Relaxed crystal structures

CoCrTe (F-43m), relaxed in PBEsol:
{"group": "F-43m", "cell": {"a": 5.77}, "sites": [["Cr", "4a", 0, 0, 0], ["Te", "4b", 0.5, 0.5, 0.5], ["Co", "4c", 0.25, 0.25, 0.25]]}

FeCrTe (F-43m), relaxed in PBEsol:
{"group": "F-43m", "cell": {"a": 5.754}, "sites": [["Cr", "4a", 0, 0, 0], ["Te", "4b", 0.5, 0.5, 0.5], ["Fe", "4c", 0.25, 0.25, 0.25]]}

CrRhTe (F-43m), relaxed in PBEsol:
{"group": "F-43m", "cell": {"a": 6.053}, "sites": [["Cr", "4a", 0, 0, 0], ["Te", "4b", 0.5, 0.5, 0.5], ["Rh", "4c", 0.25, 0.25, 0.25]]}

CoCrTe (F-43m), relaxed in r2SCAN:
{"group": "F-43m", "cell": {"a": 5.924}, "sites": [["Cr", "4a", 0, 0, 0], ["Te", "4b", 0.5, 0.5, 0.5], ["Co", "4c", 0.25, 0.25, 0.25]]}
